Relaxed crystal structures

NiTiMoO6 (P-31c), relaxed in r2SCAN+U:
{"group": "P-31c", "cell": {"a": 4.924, "c": 8.769}, "sites": [["Ni", "2c", "1/3", "2/3", 0.25], ["Ti", "2d", "2/3", "1/3", 0.25], ["Mo", "2b", 0, 0, 0], ["O", "12i", 0.0158, 0.3274, 0.6251]]}

NiTiMoO6 (Pbcn), relaxed in r2SCAN+U:
{"group": "Pbcn", "cell": {"a": 4.585, "b": 16.865, "c": 4.901}, "sites": [["Ni", "4c", 0, 0.054, 0.25], ["Mo", "4c", 0.5, 0.1063, 0.75], ["Ti", "4c", 0.5, 0.2246, 0.25], ["O", "8d", 0.241, 0.0412, 0.9052], ["O", "8d", 0.2856, 0.1312, 0.4342], ["O", "8d", 0.2677, 0.2061, 0.9215]]}

NiTiMoO6 (P-421m), relaxed in r2SCAN+U:
{"group": "P-42_1m", "cell": {"a": 4.613, "c": 8.984}, "sites": [["Ni", "2c", 0, 0.5, 0.0925], ["Ti", "2c", 0, 0.5, 0.422], ["Mo", "2c", 0, 0.5, 0.7662], ["O", "4e", 0.3006, 0.8006, 0.0959], ["O", "4e", 0.2915, 0.7915, 0.7371], ["O", "4e", 0.3045, 0.8045, 0.4163]]}

NiTiMoO6 (C2/c), relaxed in r2SCAN+U:
{"group": "C2/c", "cell": {"a": 5.417, "b": 16.346, "c": 5.375, "beta": 117.52}, "sites": [["Ni", "4e", 0, 0.0452, 0.25], ["Mo", "4e", 0.5, 0.1148, 0.75], ["Ti", "4e", 0.5, 0.2139, 0.25], ["O", "8f", 0.2266, 0.0438, 0.6903], ["O", "8f", 0.6963, 0.1302, 0.1524], ["O", "8f", 0.7085, 0.207, 0.6667]]}

NiTiMoO6 (P-1), relaxed in r2SCAN+U:
{"group": "P-1", "cell": {"a": 5.212, "b": 6.115, "c": 7.958, "alpha": 101.85, "beta": 67.43, "gamma": 90.89}, "sites": [["Ni", "2i", 0.0022, 0.9178, 0.168], ["Ti", "2i", 0.0362, 0.4032, 0.1379], ["Mo", "2i", 0.3549, 0.2288, 0.4016], ["O", "2i", 0.2018, 0.1372, 0.0104], ["O", "2i", 0.2023, 0.6128, 0.0011], ["O", "2i", 0.7309, 0.2155, 0.3192], ["O", "2i", 0.7834, 0.7054, 0.3477], ["O", "2i", 0.2413, 0.9759, 0.3244], ["O", "2i", 0.2326, 0.4346, 0.3204]]}

NiTiMoO6 (P2/c), relaxed in r2SCAN+U:
{"group": "P2/c", "cell": {"a": 4.584, "b": 33.754, "c": 4.89, "beta": 89.6}, "sites": [["Mo", "2e", 0, 0.0312, 0.25], ["Ni", "2f", 0.5, 0.0572, 0.75], ["Ni", "2f", 0.5, 0.1113, 0.25], ["Mo", "2e", 0, 0.1373, 0.75], ["Mo", "2e", 0, 0.1997, 0.25], ["Ni", "2f", 0.5, 0.2257, 0.75], ["Ni", "2f", 0.5, 0.2798, 0.25], ["Mo", "2e", 0, 0.3058, 0.75], ["Ti", "2e", 0, 0.3655, 0.25], ["Ti", "2f", 0.5, 0.3904, 0.75], ["Ti", "2f", 0.5, 0.4469, 0.25], ["Ti", "2e", 0, 0.4715, 0.75], ["O", "4g", 0.2204, 0.0183, 0.935], ["O", "4g", 0.2579, 0.0637, 0.4055], ["O", "4g", 0.2579, 0.1048, 0.9055], ["O", "4g", 0.2204, 0.1503, 0.435], ["O", "4g", 0.2204, 0.1868, 0.935], ["O", "4g", 0.258, 0.2322, 0.4054], ["O", "4g", 0.2588, 0.2734, 0.9052], ["O", "4g", 0.2142, 0.3185, 0.4332], ["O", "4g", 0.2322, 0.3559, 0.9206], ["O", "4g", 0.2719, 0.3995, 0.4202], ["O", "4g", 0.2717, 0.4377, 0.9198], ["O", "4g", 0.2279, 0.4809, 0.4185]]}

NiTiMoO6 (Pbcn), relaxed in r2SCAN+U:
{"group": "Pbcn", "cell": {"a": 4.493, "b": 16.891, "c": 5.008}, "sites": [["Ti", "4c", 0, 0.0455, 0.25], ["Mo", "4c", 0.5, 0.129, 0.75], ["Ni", "4c", 0.5, 0.2146, 0.25], ["O", "8d", 0.2281, 0.0404, 0.9169], ["O", "8d", 0.272, 0.1202, 0.433], ["O", "8d", 0.2623, 0.202, 0.9083]]}

NiTiMoO6 (P21/c), relaxed in r2SCAN+U:
{"group": "P2_1/c", "cell": {"a": 4.92, "b": 13.774, "c": 5.652, "beta": 90.8}, "sites": [["Ni", "4e", 0.2618, -0.001, 0.1572], ["Mo", "4e", 0.7579, 0.1574, 0.3338], ["Ti", "4e", 0.2473, 0.1626, 0.6921], ["O", "4e", 0.4378, 0.0962, 0.4051], ["O", "4e", 0.9192, 0.0949, 0.6154], ["O", "4e", 0.9081, 0.0802, 0.1263], ["O", "4e", 0.4033, 0.0801, 0.8883], ["O", "4e", 0.5867, 0.2519, 0.1511], ["O", "4e", 0.0731, 0.258, 0.8908]]}

NiTiMoO6 (Cm), relaxed in r2SCAN+U:
{"group": "Cm", "cell": {"a": 9.554, "b": 3.664, "c": 6.519, "beta": 114.27}, "sites": [["Ni", "2a", 0, 0, 0], ["Mo", "2a", 0.8406, 0, 0.386], ["Ti", "2a", 0.2067, 0, 0.6757], ["O", "2a", 0.9972, 0, 0.3062], ["O", "2a", 0.0318, 0, 0.7234], ["O", "2a", 0.6801, 0, 0.1304], ["O", "2a", 0.3723, 0, 0.9306], ["O", "2a", 0.3299, 0, 0.4518], ["O", "2a", 0.7182, 0, 0.5868]]}

NiTiMoO6 (Pna21), relaxed in r2SCAN+U:
{"group": "Pna2_1", "cell": {"a": 4.907, "b": 5.666, "c": 13.868}, "sites": [["Ni", "4a", 0.256, 0.9081, 0], ["Mo", "4a", 0.7529, 0.0651, 0.1697], ["Ti", "4a", 0.7538, 0.0776, 0.8528], ["O", "4a", 0.4398, 0.1453, 0.0995], ["O", "4a", 0.9079, 0.871, 0.0872], ["O", "4a", 0.5837, 0.8812, 0.2564], ["O", "4a", 0.0846, 0.1436, 0.9093], ["O", "4a", 0.5993, 0.8674, 0.9269], ["O", "4a", 0.9294, 0.8714, 0.7464]]}

NiTiMoO6 (Pbcn), relaxed in r2SCAN:
{"group": "Pbcn", "cell": {"a": 4.565, "b": 16.819, "c": 4.887}, "sites": [["Ni", "4c", 0, 0.0532, 0.25], ["Mo", "4c", 0.5, 0.106, 0.75], ["Ti", "4c", 0.5, 0.2245, 0.25], ["O", "8d", 0.2393, 0.0408, 0.907], ["O", "8d", 0.2839, 0.1304, 0.4328], ["O", "8d", 0.2672, 0.2061, 0.9215]]}
